Relaxed structures: R-3m PdCoO2(0001) on P21/c MoO2(100)

4 cells of PdCoO2(0001) on 1 of MoO2(100), with [10-10] along [010]; the film is strained by +0.0% and −0.3% in the plane and +0.3% along its normal. The learned potential PET-MAD placed the film on the substrate, for up to three pairs of terminations. DFT then relaxed up to 6 Å on each side of the interface, with the rest of the substrate held and the rest of the film rigid, and the same atoms of each slab alone.

The interface (8 Co, 12 Mo, 40 O and 8 Pd atoms), relaxed in r2SCAN+rVV10:
68
Lattice="4.8651 0 0 0 5.6361 0 0 0 38.4" pbc="T T F"
O 1.11 2.232 6.776
O 1.326 5.053 6.777
Mo 0.163 0.651 7.521
Mo 2.275 3.469 7.52
O 3.524 1.947 7.987
O 3.774 4.765 7.984
O 1.075 1.069 9.137
O 1.359 3.888 9.133
Mo 2.508 2.322 9.696
Mo 4.791 5.139 9.692
O 3.407 0.657 10.452
O 3.895 3.472 10.451
O 1.475 2.28 11.483
O 0.959 5.097 11.484
Mo 2.395 0.596 12.277
Mo 0.038 3.414 12.277
O 3.8 1.85 12.842
O 3.498 4.668 12.842
O 1.367 1.037 13.914
O 1.066 3.855 13.914
Mo 4.827 2.291 14.479
Mo 2.471 5.109 14.479
O 3.906 0.606 15.237
O 3.392 3.424 15.238
O 0.961 2.266 16.28
O 1.471 5.084 16.28
Mo 0.036 0.567 17.062
Mo 2.395 3.386 17.063
O 3.49 1.826 17.607
O 3.809 4.643 17.607
O 1.095 0.976 18.667
O 1.336 3.795 18.667
Mo 2.453 2.255 19.319
Mo 4.841 5.073 19.322
O 3.538 0.694 19.929
O 3.757 3.512 19.929
Pd 1.298 2.1 21.659
Pd 1.139 4.917 21.658
Pd 3.615 0.664 21.912
Pd 3.683 3.482 21.912
O 3.653 0.678 23.892
O 1.217 2.089 23.89
O 3.654 3.497 23.893
O 1.23 4.906 23.889
Co 0.421 0.679 24.847
Co 2.836 2.088 24.849
Co 0.42 3.499 24.848
Co 2.839 4.906 24.851
O 2.035 0.679 25.811
O 4.467 2.088 25.811
O 2.035 3.497 25.811
O 4.47 4.907 25.813
Pd 2.035 0.68 27.803
Pd 4.468 2.089 27.803
Pd 2.035 3.498 27.803
Pd 4.468 4.907 27.803
O 2.034 0.682 29.766
O 4.467 2.091 29.766
O 2.034 3.5 29.766
O 4.467 4.909 29.766
Co 3.658 0.683 30.753
Co 1.225 2.092 30.753
Co 3.658 3.501 30.753
Co 1.225 4.91 30.753
O 0.415 0.684 31.621
O 2.848 2.093 31.621
O 0.415 3.502 31.621
O 2.848 4.911 31.621

The strained slab of R-3m PdCoO2(0001) alone (8 Co, 16 O and 8 Pd atoms), relaxed in r2SCAN+rVV10:
32
Lattice="4.8651 0 0 0 5.6361 0 0 0 23.04" pbc="T T F"
Pd 3.664 0.711 6.619
Pd 1.232 2.12 6.619
Pd 3.664 3.529 6.619
Pd 1.232 4.938 6.619
O 3.654 0.707 8.666
O 1.222 2.116 8.667
O 3.654 3.526 8.667
O 1.221 4.934 8.666
Co 0.412 0.707 9.626
Co 2.845 2.116 9.625
Co 0.412 3.525 9.625
Co 2.844 4.934 9.625
O 2.035 0.708 10.59
O 4.468 2.116 10.59
O 2.036 3.525 10.59
O 4.468 4.934 10.59
Pd 2.035 0.708 12.591
Pd 4.467 2.117 12.591
Pd 2.035 3.526 12.591
Pd 4.467 4.935 12.591
O 2.034 0.71 14.554
O 4.467 2.119 14.554
O 2.034 3.528 14.554
O 4.467 4.937 14.554
Co 3.657 0.711 15.542
Co 1.225 2.12 15.542
Co 3.657 3.529 15.542
Co 1.225 4.938 15.542
O 0.415 0.712 16.409
O 2.847 2.121 16.409
O 0.415 3.53 16.409
O 2.847 4.939 16.409

The interface (8 Co, 12 Mo, 40 O and 8 Pd atoms), relaxed in r2SCAN+rVV10:
68
Lattice="4.8651 0 0 0 5.6361 0 0 0 38.4" pbc="T T F"
O 1.11 2.232 6.905
O 1.326 5.053 6.906
Mo 0.163 0.651 7.651
Mo 2.275 3.469 7.65
O 3.524 1.947 8.117
O 3.774 4.765 8.114
O 1.075 1.069 9.266
O 1.359 3.888 9.263
Mo 2.508 2.322 9.825
Mo 4.791 5.139 9.822
O 3.407 0.657 10.582
O 3.895 3.472 10.581
O 1.475 2.28 11.613
O 0.959 5.097 11.614
Mo 2.395 0.596 12.407
Mo 0.038 3.414 12.407
O 3.8 1.85 12.971
O 3.498 4.668 12.971
O 1.367 1.037 14.044
O 1.066 3.855 14.044
Mo 4.827 2.291 14.609
Mo 2.471 5.109 14.609
O 3.367 3.403 15.347
O 3.939 0.581 15.367
O 0.931 2.277 16.43
O 1.513 5.089 16.439
Mo 0.054 0.53 17.187
Mo 2.384 3.354 17.184
O 3.9 4.543 17.645
O 3.397 1.753 17.661
O 0.966 0.997 18.87
O 1.443 3.78 18.862
Mo 4.802 4.983 19.442
Mo 2.608 2.067 19.49
O 3.314 0.328 19.721
O 3.888 3.222 19.778
O 0.199 0.066 21.52
O 2.512 1.68 21.573
O 0.219 3.012 21.708
O 2.586 4.375 21.691
Co 4.229 1.589 22.547
Co 1.787 0.156 22.562
Co 4.217 4.386 22.612
Co 1.782 3.013 22.65
O 3.396 0.196 23.526
O 0.944 1.553 23.539
O 3.444 2.963 23.567
O 0.992 4.433 23.578
Pd 3.403 0.18 25.521
Pd 0.959 1.57 25.526
Pd 3.429 2.977 25.539
Pd 0.99 4.415 25.544
O 3.412 0.172 27.534
O 0.979 1.581 27.534
O 3.412 2.99 27.534
O 0.979 4.399 27.534
Co 0.169 0.172 28.491
Co 2.602 1.581 28.491
Co 0.169 2.99 28.491
Co 2.602 4.399 28.491
O 1.792 0.172 29.43
O 4.225 1.581 29.43
O 1.792 2.99 29.43
O 4.225 4.399 29.43
Pd 1.803 0.184 31.496
Pd 4.236 1.593 31.496
Pd 1.803 3.002 31.496
Pd 4.236 4.411 31.496

The strained slab of R-3m PdCoO2(0001) alone (8 Co, 16 O and 8 Pd atoms), relaxed in r2SCAN+rVV10:
32
Lattice="4.8651 0 0 0 5.6361 0 0 0 23.04" pbc="T T F"
O 0.182 0.167 6.601
O 2.615 1.576 6.602
O 0.182 2.985 6.602
O 2.615 4.394 6.602
Co 1.805 0.167 7.484
Co 4.237 1.576 7.484
Co 1.805 2.985 7.484
Co 4.238 4.394 7.484
O 3.428 0.167 8.47
O 0.996 1.576 8.471
O 3.428 2.985 8.47
O 0.996 4.394 8.471
Pd 3.427 0.166 10.447
Pd 0.995 1.575 10.447
Pd 3.427 2.984 10.447
Pd 0.995 4.393 10.447
O 3.427 0.167 12.447
O 0.994 1.576 12.447
O 3.427 2.985 12.447
O 0.994 4.394 12.447
Co 0.184 0.167 13.404
Co 2.617 1.576 13.404
Co 0.184 2.985 13.404
Co 2.617 4.394 13.404
O 1.807 0.167 14.344
O 4.24 1.576 14.344
O 1.807 2.985 14.344
O 4.24 4.394 14.344
Pd 1.818 0.179 16.41
Pd 4.251 1.588 16.41
Pd 1.818 2.997 16.41
Pd 4.251 4.406 16.41
